Relaxed structures: Pm-3m HfRu(110) on Pm-3m ZrRu(110)

1 cell of HfRu(110) on 1 of ZrRu(110), with [001] along [001]; the film is strained by +1.1% and +1.1% in the plane and −0.7% along its normal. The learned potential PET-MAD placed the film on the substrate, for up to three pairs of terminations. DFT then relaxed up to 6 Å on each side of the interface, with the rest of the substrate held and the rest of the film rigid, and the same atoms of each slab alone.

The interface (6 Hf, 11 Ru and 5 Zr atoms), relaxed in r2SCAN+rVV10:
22
Lattice="3.2541 0 0 0 4.602 0 0 0 36" pbc="T T F"
Zr 0.007 0 6.558
Ru 1.634 2.298 6.806
Zr 0.006 2.301 8.874
Ru 1.627 4.6 8.893
Zr 0 0 11.212
Ru 1.627 2.301 11.212
Ru 1.623 0.001 13.501
Zr 3.25 2.302 13.494
Zr 3.247 0.003 15.789
Ru 1.62 2.304 15.803
Ru 1.618 0.004 18.078
Hf 3.245 2.305 18.059
Hf 3.243 0.005 20.313
Ru 1.616 2.306 20.323
Ru 1.616 0.005 22.572
Hf 3.243 2.306 22.581
Hf 3.243 0.005 24.822
Ru 1.615 2.306 24.822
Ru 1.616 0.003 27.093
Hf 3.247 2.305 27.137
Ru 1.621 2.298 29.19
Hf 3.248 0.004 29.395

The strained slab of Pm-3m HfRu(110) alone (6 Hf and 6 Ru atoms), relaxed in r2SCAN+rVV10:
12
Lattice="3.2541 0 0 0 4.602 0 0 0 25.6" pbc="T T F"
Hf 3.24 2.308 7.17
Ru 1.613 0.006 7.329
Hf 3.239 0.007 9.4
Ru 1.613 2.308 9.434
Ru 1.612 0.007 11.693
Hf 3.239 2.308 11.678
Hf 3.239 0.007 13.926
Ru 1.612 2.308 13.926
Ru 1.612 0.006 16.198
Hf 3.243 2.307 16.241
Ru 1.618 2.301 18.294
Hf 3.244 0.007 18.5
